Relaxed structures from a DFT study of an O vacancy near the interface of SiO2 on the polar faces of GaN

They can include metastable forms and reference structures, such as a clean host or a free molecule. Learned potentials proposed many of the starting structures, and made any amorphous part.

A periodic cell (Ga79H6N75O72Si33, charge +1, net moment 1 μB), relaxed in r2SCAN:
265
Lattice="11.4786 0 0 -0.4415 11.4701 0 0.483 -0.349 25.1699" pbc="T T T"
N 2.32 8.866 0.391
N 8.523 7.109 0.465
N 3.308 5.797 0.592
N 4.545 11.112 0.611
N 9.443 4.142 0.706
N 6.303 4.847 0.701
N 0.186 6.467 0.67
N 5.504 8.023 0.699
N 7.637 10.27 0.729
N 1.848 0.47 0.79
N 10.256 1.121 0.808
N 1.029 3.457 0.789
N 10.691 9.534 0.756
N 7.191 1.912 0.94
N 4.118 2.713 0.926
Ga 1.929 7.074 1.247
Ga 10.307 7.699 1.239
Ga 4.068 9.326 1.239
Ga 1.01 10.089 1.29
Ga 6.725 0.096 1.437
Ga 3.651 0.895 1.372
Ga 0.51 1.69 1.448
Ga 2.789 4.027 1.353
Ga 11.185 4.742 1.374
Ga 8.064 5.368 1.358
Ga 5.046 6.201 1.361
Ga 7.271 8.474 1.356
Ga 9.4 10.825 1.415
Ga 8.983 2.387 1.454
Ga 5.874 3.165 1.549
N 1.922 7.035 3.215
N 10.271 7.748 3.213
N 4.105 9.3 3.205
N 1.021 10.058 3.242
N 3.668 0.881 3.319
N 2.778 3.981 3.296
N 11.166 4.714 3.306
N 8.078 5.461 3.283
N 5.013 6.239 3.285
N 7.227 8.506 3.277
N 9.403 10.816 3.343
N 6.753 0.094 3.355
N 0.566 1.666 3.364
N 8.963 2.415 3.382
N 5.87 3.18 3.439
Ga 3.232 5.758 3.939
Ga 0.147 6.511 3.909
Ga 5.432 8.032 3.93
Ga 2.35 8.805 3.924
Ga 10.741 9.524 3.925
Ga 1.894 0.366 3.956
Ga 10.29 1.133 4.015
Ga 7.198 1.887 4.024
Ga 4.075 2.678 3.999
Ga 1.019 3.456 3.974
Ga 9.408 4.207 3.988
Ga 6.322 4.979 4.01
Ga 8.541 7.236 3.959
Ga 7.647 10.291 3.989
Ga 4.534 11.066 3.974
N 1.894 0.366 5.899
N 7.182 1.899 5.946
N 4.081 2.68 5.939
N 1.011 3.442 5.902
N 9.388 4.221 5.919
N 6.316 4.985 5.936
N 3.242 5.745 5.878
N 0.142 6.505 5.867
N 8.522 7.253 5.903
N 5.438 8.032 5.888
N 2.357 8.814 5.876
N 10.751 9.54 5.874
N 7.645 10.304 5.926
N 4.548 11.076 5.919
N 10.293 1.137 5.951
Ga 11.167 4.713 6.539
Ga 1.921 7.023 6.508
Ga 10.288 7.775 6.545
Ga 6.761 0.11 6.579
Ga 3.65 0.879 6.559
Ga 0.599 1.657 6.568
Ga 8.951 2.428 6.551
Ga 5.862 3.198 6.57
Ga 2.757 3.98 6.562
Ga 8.069 5.486 6.61
Ga 4.992 6.256 6.585
Ga 7.2 8.525 6.582
Ga 4.119 9.293 6.576
Ga 1.019 10.064 6.572
Ga 9.426 10.798 6.558
N 1.94 7.028 8.432
N 6.771 0.12 8.527
N 3.647 0.885 8.504
N 0.613 1.654 8.519
N 8.931 2.435 8.472
N 5.85 3.211 8.509
N 2.726 3.994 8.497
N 11.152 4.697 8.477
N 4.998 6.256 8.541
N 10.275 7.78 8.491
N 7.208 8.537 8.537
N 4.136 9.297 8.542
N 1.024 10.074 8.544
N 9.445 10.793 8.498
N 8.043 5.488 8.565
Ga 10.278 1.155 9.031
Ga 0.171 6.503 9.014
Ga 7.172 1.93 9.143
Ga 4.055 2.71 9.075
Ga 9.384 4.202 9.147
Ga 2.345 8.78 9.149
Ga 4.55 11.114 9.134
Ga 1.912 0.378 9.235
Ga 0.985 3.442 9.2
Ga 3.224 5.756 9.19
Ga 8.524 7.266 9.209
Ga 5.469 8.012 9.218
Ga 10.758 9.525 9.219
Ga 7.683 10.323 9.177
Ga 6.272 4.968 9.256
N 10.242 1.17 10.906
N 0.233 6.507 10.879
N 3.994 2.743 10.956
N 7.132 1.944 11.089
N 9.364 4.194 11.087
N 3.236 5.752 11.112
N 2.383 8.786 11.096
N 7.749 10.353 11.12
N 4.542 11.139 11.114
N 0.908 3.418 11.221
N 8.52 7.255 11.181
N 5.495 8.041 11.233
N 1.933 0.391 11.29
N 6.221 4.944 11.27
N 10.799 9.473 11.253
Ga 4.136 9.33 11.505
Ga 11.113 4.832 11.626
Ga 6.807 0.145 11.704
Ga 0.441 1.56 11.723
Ga 8.928 2.401 11.68
Ga 5.725 3.106 11.74
Ga 10.358 7.584 11.687
Ga 9.546 10.892 11.692
Ga 3.751 1.032 11.75
Ga 2.727 3.985 11.804
Ga 8.022 5.44 11.786
Ga 1.904 6.987 11.797
Ga 7.282 8.604 11.892
Ga 1.103 10.018 11.924
Ga 4.92 6.264 11.975
O 10.633 6.046 13.077
O 10.96 0.31 13.203
O 4.888 2.052 13.226
H 2.748 3.924 13.329
H 1.703 6.93 13.308
O 6.658 -0.172 13.447
O 8.939 1.978 13.445
O 8.173 5.339 13.583
O 7.436 8.931 13.685
O 1.463 9.745 13.673
O 4.799 6.442 13.799
Si 9.826 0.917 14.268
Si 9.602 5.586 14.262
Si 7.088 10.346 14.403
Si 4.961 2.428 14.829
O 8.502 11.115 14.778
O 6.048 3.653 14.904
O 3.553 10.646 14.94
O 10.125 4.239 14.963
O 3.13 8.084 15.008
Si 2.375 9.513 14.963
Si 3.932 6.686 15.14
O 2.831 5.482 15.294
O 9.636 6.812 15.327
O 3.516 2.906 15.378
O 10.582 1.672 15.484
O 5.449 1.195 15.747
O 0.98 3.501 15.661
O 6.107 10.218 15.704
Si 10.894 3.203 15.928
Si 2.486 4.034 15.919
Si 4.752 11.072 15.951
O 7.378 5.832 16.089
Si 6.772 4.308 16.198
O 1.516 9.675 16.318
Si 8.527 6.936 16.482
O 4.791 6.764 16.562
O 7.901 3.28 16.721
O 8.173 8.511 16.695
O 10.463 9.888 16.876
O 5.628 4.429 17.352
O 10.361 3.362 17.473
O 2.571 4.184 17.506
Si 0.466 9.634 17.512
Si 8.99 9.654 17.513
O 4.25 10.787 17.468
O 8.05 10.959 17.708
Si 5.267 5.925 17.887
O 9.115 6.492 17.93
Si 8.835 3.203 18.048
O 0.542 8.201 18.29
O 0.829 10.813 18.585
O 6.595 6.413 18.749
O 8.602 1.818 18.835
Si 2.705 4.912 18.918
O 4.047 5.828 18.945
Si 4.849 -0.139 18.975
Si 7.972 0.346 18.994
O 9.36 9.222 19.048
O 8.366 4.348 19.11
Si 8.133 5.953 19.103
O 6.376 0.366 19.154
O 3.889 1.159 19.184
O 1.433 5.858 19.257
Si 0.986 7.37 19.606
O 2.814 3.671 19.931
O 4.037 10.102 20.002
Si 1.143 -0.137 20.113
Si 3.047 2.109 20.201
O 1.569 1.416 20.296
O 2.264 8.103 20.281
Si 9.359 10.117 20.402
O 8.097 11.117 20.359
O 8.616 6.545 20.538
O 10.669 11.043 20.617
O 11.206 7.29 20.657
Si 2.893 9.436 20.945
O 1.705 10.522 21.09
Si 9.741 7.415 21.311
O 3.953 2.192 21.543
O 9.254 8.948 21.518
O 5.245 0.005 22.37
O 3.338 9.004 22.483
Si 4.714 1.488 22.736
O 9.778 6.897 22.889
O 5.087 4.716 23.326
O 2.52 5.344 23.375
O 5.921 2.266 23.519
O 1.131 7.715 23.457
O 9.737 2.259 23.573
O 11.211 4.574 23.551
O 7.19 6.699 23.56
O 0.942 1.084 23.66
O 8.578 4.649 23.704
O 4.585 7.166 23.72
O 6.653 9.181 23.684
O 9.548 10.513 23.663
Si 2.309 8.749 23.751
O 1.618 10.214 23.821
O 7.639 0.093 23.897
O 3.545 1.141 23.861
Ga 0.884 5.954 23.89
Si 8.712 6.325 23.936
Ga 5.494 10.864 23.889
Ga 10.673 0.75 24.011
Ga 6.543 3.945 24.001
Si 3.957 5.623 23.969
Si 9.971 3.739 24.096
Si 6.055 7.683 24.137
Si 2.213 0.295 24.206
Si 8.051 10.252 24.174
H 1.482 3.063 24.936
H 11.135 9.246 24.904
H 7.656 1.494 25.085
H 4.693 2.346 25.083

A periodic cell (Ga79H6N75O72Si33), relaxed in r2SCAN:
265
Lattice="11.4786 0 0 -0.4415 11.4701 0 0.483 -0.349 25.1699" pbc="T T T"
N 8.421 7.239 0.498
N 2.274 8.87 0.451
N 4.542 11.082 0.637
N 9.353 4.214 0.685
N 6.227 4.894 0.724
N 3.217 5.777 0.689
N 0.096 6.507 0.701
N 5.397 8.061 0.715
N 1.856 0.483 0.841
N 0.992 3.5 0.832
N 10.682 9.593 0.813
N 7.709 10.385 0.843
N 10.294 1.224 0.893
N 7.165 1.933 0.871
N 4.085 2.735 0.948
Ga 10.228 7.761 1.241
Ga 3.697 0.886 1.337
Ga 11.098 4.764 1.349
Ga 7.985 5.46 1.257
Ga 4.992 6.234 1.349
Ga 1.859 7.083 1.262
Ga 7.183 8.584 1.346
Ga 4.034 9.36 1.29
Ga 1.001 10.114 1.321
Ga 6.704 0.121 1.352
Ga 8.941 2.455 1.417
Ga 2.752 4.028 1.408
Ga 0.545 1.734 1.494
Ga 5.853 3.2 1.51
Ga 9.434 10.924 1.489
N 8.037 5.515 3.247
N 1.875 7.061 3.245
N 10.229 7.794 3.233
N 6.727 0.136 3.332
N 3.653 0.907 3.328
N 2.747 3.999 3.347
N 11.123 4.74 3.307
N 4.97 6.272 3.3
N 7.172 8.557 3.29
N 4.063 9.322 3.265
N 0.998 10.086 3.281
N 0.562 1.698 3.413
N 8.925 2.455 3.372
N 5.845 3.206 3.425
N 9.398 10.867 3.411
Ga 3.2 5.787 3.938
Ga 0.097 6.538 3.897
Ga 8.488 7.277 3.935
Ga 5.396 8.058 3.933
Ga 2.316 8.826 3.945
Ga 10.718 9.558 3.943
Ga 1.89 0.395 3.963
Ga 10.266 1.192 4.017
Ga 7.166 1.912 3.997
Ga 4.059 2.695 3.99
Ga 0.983 3.495 3.985
Ga 9.352 4.255 3.952
Ga 6.293 5.01 3.971
Ga 7.612 10.34 3.968
Ga 4.522 11.099 3.96
N 1.876 0.389 5.918
N 7.156 1.923 5.937
N 4.059 2.703 5.944
N 0.982 3.473 5.919
N 9.353 4.253 5.905
N 6.287 5.01 5.921
N 3.213 5.772 5.888
N 0.109 6.53 5.871
N 8.489 7.284 5.898
N 5.41 8.055 5.903
N 2.328 8.835 5.903
N 10.728 9.565 5.897
N 7.618 10.333 5.926
N 4.527 11.099 5.927
N 10.268 1.174 5.964
Ga 8.92 2.46 6.532
Ga 11.13 4.739 6.524
Ga 1.889 7.042 6.505
Ga 10.254 7.798 6.535
Ga 9.397 10.829 6.542
Ga 6.738 0.138 6.567
Ga 3.634 0.902 6.554
Ga 0.578 1.683 6.561
Ga 5.84 3.223 6.55
Ga 2.735 4.003 6.552
Ga 8.037 5.515 6.586
Ga 4.968 6.276 6.572
Ga 7.173 8.555 6.569
Ga 4.095 9.318 6.572
Ga 0.995 10.09 6.577
N 1.918 7.044 8.433
N 6.751 0.139 8.526
N 3.63 0.902 8.508
N 0.594 1.669 8.52
N 8.908 2.454 8.461
N 5.831 3.228 8.501
N 2.707 4.01 8.495
N 11.129 4.715 8.47
N 4.976 6.271 8.537
N 10.251 7.798 8.49
N 7.185 8.556 8.537
N 4.114 9.315 8.55
N 9.423 10.811 8.493
N 8.02 5.508 8.552
N 1.003 10.092 8.555
Ga 10.256 1.174 9.014
Ga 0.148 6.52 8.999
Ga 7.152 1.949 9.132
Ga 4.038 2.729 9.066
Ga 9.36 4.22 9.126
Ga 2.322 8.794 9.144
Ga 4.533 11.131 9.127
Ga 1.895 0.397 9.229
Ga 0.965 3.459 9.184
Ga 6.253 4.982 9.239
Ga 3.203 5.771 9.181
Ga 8.5 7.281 9.197
Ga 5.448 8.025 9.207
Ga 10.735 9.543 9.207
Ga 7.662 10.341 9.165
N 10.223 1.182 10.892
N 0.217 6.519 10.864
N 3.979 2.757 10.953
N 7.117 1.954 11.083
N 9.348 4.202 11.065
N 3.218 5.761 11.105
N 2.363 8.795 11.095
N 7.732 10.363 11.113
N 4.527 11.148 11.114
N 0.893 3.426 11.209
N 8.502 7.263 11.176
N 5.476 8.046 11.234
N 1.921 0.402 11.288
N 6.209 4.951 11.254
N 10.783 9.484 11.252
Ga 4.119 9.337 11.485
Ga 11.098 4.838 11.6
Ga 6.792 0.156 11.7
Ga 3.739 1.044 11.743
Ga 0.425 1.57 11.708
Ga 8.914 2.414 11.667
Ga 5.711 3.115 11.731
Ga 10.342 7.592 11.669
Ga 9.53 10.905 11.676
Ga 2.709 3.996 11.801
Ga 8.011 5.443 11.772
Ga 1.885 6.994 11.789
Ga 7.266 8.613 11.882
Ga 1.088 10.03 11.927
Ga 4.907 6.26 11.963
O 10.631 6.032 13.054
O 10.973 0.336 13.181
O 4.874 2.037 13.215
H 2.721 3.934 13.327
H 1.673 6.921 13.298
O 6.664 -0.158 13.445
O 8.948 1.996 13.434
O 8.185 5.288 13.562
O 7.424 8.935 13.675
O 1.466 9.753 13.674
O 4.808 6.335 13.793
Si 9.608 5.568 14.243
Si 9.837 0.932 14.252
Si 7.096 10.354 14.395
O 8.522 11.116 14.741
Si 4.964 2.409 14.82
O 6.07 3.617 14.878
O 3.186 8.059 14.891
Si 2.401 9.473 14.941
O 3.564 10.621 14.943
O 10.149 4.244 14.974
Si 3.95 6.653 15.127
O 9.632 6.822 15.269
O 3.522 2.902 15.36
O 2.836 5.474 15.364
O 10.594 1.677 15.471
O 5.437 1.177 15.746
O 0.992 3.5 15.704
O 6.129 10.226 15.703
Si 10.903 3.201 15.945
Si 2.506 4.009 15.967
O 7.386 5.828 16.034
Si 4.756 11.053 15.962
Si 6.79 4.301 16.163
O 1.573 9.526 16.318
Si 8.536 6.933 16.438
O 4.811 6.784 16.538
O 7.915 3.283 16.709
O 8.206 8.51 16.665
O 10.541 9.823 16.865
O 5.635 4.434 17.3
O 10.36 3.341 17.483
Si 0.533 9.548 17.526
Si 9.055 9.63 17.492
O 4.258 10.739 17.468
O 2.626 4.08 17.558
O 8.157 10.966 17.676
Si 5.291 5.928 17.854
O 9.14 6.455 17.863
Si 8.829 3.194 18.054
O 0.576 8.127 18.332
O 0.946 10.758 18.543
O 6.624 6.426 18.684
O 8.574 1.81 18.831
O 4.088 5.81 18.92
Si 4.896 -0.216 18.989
Si 8.032 0.298 18.984
Si 2.792 4.829 18.963
O 9.404 9.184 19.018
O 6.441 0.227 19.129
O 8.37 4.356 19.099
Si 8.158 5.966 19.061
O 4.009 1.126 19.198
O 1.502 5.76 19.282
Si 1.028 7.267 19.638
O 3.013 3.62 20
O 4.04 10.032 20.004
Si 1.225 -0.15 20.063
O 1.702 1.382 20.275
Si 3.204 2.043 20.277
O 2.297 8.022 20.3
O 8.169 11.068 20.336
Si 9.461 10.105 20.36
O 8.619 6.63 20.453
O 10.718 11.113 20.474
O 11.252 7.115 20.677
Si 2.893 9.375 20.96
O 1.693 10.448 21.073
Si 9.785 7.367 21.305
O 9.514 8.957 21.482
O 4.086 2.012 21.623
O 5.335 -0.171 22.442
O 3.3 8.962 22.499
Si 4.896 1.319 22.834
O 9.639 6.779 22.834
O 6.059 2.208 23.543
O 4.935 4.539 23.467
O 11.053 4.616 23.529
O 2.352 5.124 23.52
O 1.127 7.673 23.484
O 9.748 2.268 23.601
O 8.336 4.474 23.623
O 6.906 6.689 23.621
O 1.108 1.196 23.713
Ga 5.556 10.204 23.724
O 4.288 7.018 23.797
Si 2.294 8.715 23.794
O 8.263 8.669 23.8
O 9.839 10.72 23.789
O 7.183 11.086 23.788
O 3.693 1.025 23.947
Ga 6.581 3.981 23.939
Ga 0.763 5.922 23.911
Si 8.483 7.077 23.929
O 1.631 10.207 23.863
Si 9.767 3.81 24.031
Ga 10.838 0.939 24.092
Si 3.802 5.462 24.06
Si 5.717 7.76 24.1
Si 8.404 10.195 24.244
Si 2.299 0.287 24.25
H 7.585 1.555 25.015
H 1.481 3.086 24.979
H 11.124 9.361 24.966
H 4.638 2.397 25.101

A periodic cell (Ga79H6N75O72Si33, charge +1, net moment 1 μB), relaxed in r2SCAN:
265
Lattice="11.4786 0 0 -0.4415 11.4701 0 0.483 -0.349 25.1699" pbc="T T T"
N 2.289 8.879 0.482
N 3.267 5.823 0.644
N 8.496 7.13 0.599
N 9.389 4.18 0.737
N 0.143 6.508 0.703
N 4.498 11.147 0.737
N 1.821 0.503 0.773
N 10.211 1.15 0.791
N 0.986 3.489 0.798
N 6.26 4.897 0.761
N 5.459 8.056 0.759
N 10.656 9.576 0.782
N 7.566 10.329 0.78
N 7.147 1.916 0.862
N 4.066 2.742 0.931
Ga 1.883 7.098 1.282
Ga 10.264 7.734 1.289
Ga 4.031 9.352 1.319
Ga 0.979 10.123 1.298
Ga 6.678 0.129 1.426
Ga 3.612 0.931 1.4
Ga 0.472 1.713 1.42
Ga 8.931 2.422 1.422
Ga 2.746 4.055 1.367
Ga 11.13 4.772 1.369
Ga 8.025 5.41 1.359
Ga 5.009 6.227 1.397
Ga 7.242 8.501 1.416
Ga 9.348 10.869 1.422
Ga 5.836 3.19 1.511
N 3.626 0.913 3.349
N 2.745 4.004 3.313
N 11.132 4.739 3.316
N 8.044 5.487 3.31
N 4.979 6.264 3.322
N 1.89 7.057 3.255
N 10.245 7.779 3.26
N 7.191 8.533 3.331
N 4.074 9.317 3.275
N 0.991 10.089 3.258
N 6.724 0.128 3.36
N 0.53 1.688 3.35
N 8.922 2.436 3.364
N 5.84 3.197 3.421
N 9.371 10.842 3.351
Ga 0.115 6.528 3.925
Ga 2.312 8.83 3.949
Ga 10.712 9.556 3.937
Ga 1.856 0.396 3.963
Ga 10.254 1.163 4.003
Ga 7.163 1.913 4.019
Ga 4.049 2.706 4.001
Ga 0.983 3.476 3.968
Ga 9.371 4.229 3.978
Ga 6.294 4.993 4.009
Ga 3.2 5.779 3.956
Ga 8.511 7.254 3.982
Ga 5.401 8.05 3.967
Ga 7.612 10.325 3.999
Ga 4.506 11.099 3.982
N 1.867 0.387 5.91
N 10.267 1.158 5.945
N 7.156 1.919 5.946
N 4.059 2.702 5.945
N 0.986 3.458 5.902
N 9.363 4.236 5.919
N 6.289 5 5.943
N 3.217 5.763 5.895
N 0.117 6.522 5.885
N 8.497 7.272 5.926
N 5.412 8.049 5.92
N 2.328 8.835 5.9
N 10.726 9.563 5.887
N 7.619 10.326 5.938
N 4.524 11.097 5.932
Ga 8.925 2.446 6.545
Ga 11.141 4.727 6.536
Ga 1.897 7.039 6.517
Ga 6.736 0.133 6.583
Ga 3.626 0.901 6.56
Ga 0.572 1.677 6.566
Ga 5.839 3.216 6.574
Ga 2.731 3.996 6.564
Ga 8.044 5.5 6.61
Ga 4.969 6.268 6.596
Ga 10.264 7.795 6.551
Ga 7.178 8.545 6.594
Ga 4.094 9.315 6.587
Ga 0.993 10.087 6.583
Ga 9.401 10.821 6.558
N 1.926 7.04 8.439
N 6.755 0.134 8.533
N 3.631 0.899 8.508
N 0.595 1.665 8.518
N 8.914 2.445 8.467
N 5.835 3.222 8.514
N 2.708 4.006 8.501
N 11.136 4.708 8.475
N 10.259 7.795 8.498
N 9.428 10.806 8.499
N 8.026 5.499 8.566
N 4.981 6.267 8.552
N 7.191 8.55 8.55
N 4.119 9.312 8.553
N 1.006 10.088 8.554
Ga 10.261 1.167 9.029
Ga 0.156 6.515 9.009
Ga 7.158 1.943 9.145
Ga 4.039 2.724 9.078
Ga 9.369 4.212 9.139
Ga 4.535 11.129 9.138
Ga 1.897 0.394 9.236
Ga 0.968 3.452 9.199
Ga 3.207 5.766 9.196
Ga 8.508 7.275 9.211
Ga 5.452 8.023 9.224
Ga 2.328 8.791 9.152
Ga 10.741 9.538 9.222
Ga 7.668 10.337 9.179
Ga 6.258 4.978 9.26
N 10.231 1.177 10.901
N 0.227 6.515 10.871
N 3.984 2.755 10.96
N 7.127 1.951 11.09
N 9.357 4.198 11.074
N 3.225 5.758 11.117
N 2.372 8.792 11.095
N 7.741 10.361 11.12
N 4.535 11.147 11.119
N 0.9 3.421 11.217
N 8.511 7.258 11.184
N 5.483 8.047 11.242
N 1.928 0.401 11.286
N 6.214 4.951 11.27
N 10.79 9.48 11.258
Ga 4.125 9.337 11.5
Ga 11.107 4.835 11.61
Ga 6.801 0.154 11.71
Ga 3.747 1.042 11.75
Ga 0.432 1.564 11.724
Ga 8.923 2.411 11.68
Ga 5.72 3.113 11.739
Ga 10.351 7.585 11.683
Ga 9.538 10.902 11.689
Ga 2.715 3.992 11.811
Ga 8.019 5.439 11.785
Ga 1.893 6.994 11.8
Ga 7.276 8.609 11.891
Ga 1.097 10.029 11.924
Ga 4.91 6.264 11.98
O 10.641 6.035 13.058
O 10.992 0.337 13.187
O 4.902 2.032 13.21
H 2.728 3.926 13.336
H 1.688 6.935 13.31
O 8.961 1.991 13.444
O 6.682 -0.177 13.45
O 8.201 5.28 13.573
O 7.458 8.924 13.68
O 1.497 9.756 13.661
O 4.794 6.398 13.804
Si 9.854 0.93 14.261
Si 9.624 5.568 14.252
Si 7.123 10.342 14.399
O 8.543 11.11 14.745
Si 4.992 2.407 14.815
O 6.087 3.624 14.878
Si 2.414 9.503 14.946
O 3.615 10.611 14.905
O 10.177 4.247 14.977
O 3.134 8.057 14.986
Si 3.943 6.666 15.155
O 3.541 2.882 15.342
O 9.645 6.827 15.271
O 2.855 5.458 15.367
O 10.61 1.676 15.479
O 5.477 1.177 15.734
O 1.016 3.488 15.713
O 6.157 10.213 15.708
Si 10.926 3.2 15.949
Si 4.79 11.053 15.939
Si 2.534 3.989 15.96
O 7.402 5.828 16.041
Si 6.812 4.298 16.167
O 1.574 9.694 16.302
Si 8.551 6.935 16.441
O 4.821 6.777 16.558
O 7.939 3.278 16.711
O 8.213 8.509 16.677
O 10.519 9.873 16.829
O 5.662 4.426 17.31
O 4.271 10.764 17.448
O 10.386 3.344 17.488
O 2.689 4.042 17.549
Si 0.514 9.633 17.488
Si 9.051 9.648 17.485
O 8.124 10.963 17.677
Si 5.313 5.917 17.865
O 9.162 6.454 17.863
Si 8.855 3.192 18.054
O 0.604 8.187 18.242
O 0.868 10.827 18.551
O 6.645 6.419 18.698
O 8.618 1.807 18.839
Si 4.892 -0.136 18.945
Si 2.794 4.838 18.932
O 4.112 5.787 18.936
Si 8.026 0.313 18.98
O 9.445 9.219 19.01
O 6.43 0.314 19.12
O 3.982 1.198 19.128
O 8.393 4.35 19.103
Si 8.182 5.96 19.058
O 1.504 5.792 19.161
Si 1.063 7.306 19.523
O 2.926 3.651 20.014
O 4.033 10.153 20.011
Si 1.186 -0.141 20.09
Si 3.201 2.082 20.246
O 2.37 8.026 20.167
O 8.134 11.049 20.33
O 1.735 1.36 20.365
O 8.666 6.62 20.447
Si 9.444 10.109 20.371
O 10.684 11.142 20.546
O 11.312 7.19 20.588
Si 2.888 9.38 20.866
O 1.633 10.375 21.042
Si 9.857 7.359 21.262
O 4.195 2.093 21.534
O 9.501 8.937 21.48
O 3.349 8.976 22.397
O 5.664 0.085 22.602
O 9.847 6.656 22.748
Si 4.93 1.502 22.823
O 5.099 4.783 23.386
O 2.493 5.286 23.438
O 1.229 7.709 23.484
O 8.785 11.105 23.548
O 6.024 2.413 23.62
O 9.648 2.382 23.579
O 11.224 4.558 23.641
O 7.128 6.769 23.616
O 0.872 1.012 23.654
O 3.595 1.067 23.79
O 8.498 4.758 23.766
O 4.493 7.201 23.789
Si 2.403 8.757 23.771
O 6.517 9.292 23.771
O 1.657 10.204 23.811
Ga 0.862 5.967 23.907
Ga 4.833 10.421 23.927
Ga 10.544 0.869 23.998
Ga 6.665 4.15 23.993
Si 3.923 5.623 24.018
Si 8.75 6.846 23.955
O 8.962 8.502 23.988
Si 9.865 3.868 24.106
Si 2.205 0.298 24.175
Si 5.973 7.729 24.192
Si 8.125 9.824 24.199
H 1.434 3.131 24.944
H 11.122 9.223 24.929
H 7.574 1.586 25.009
H 4.658 2.399 25.089
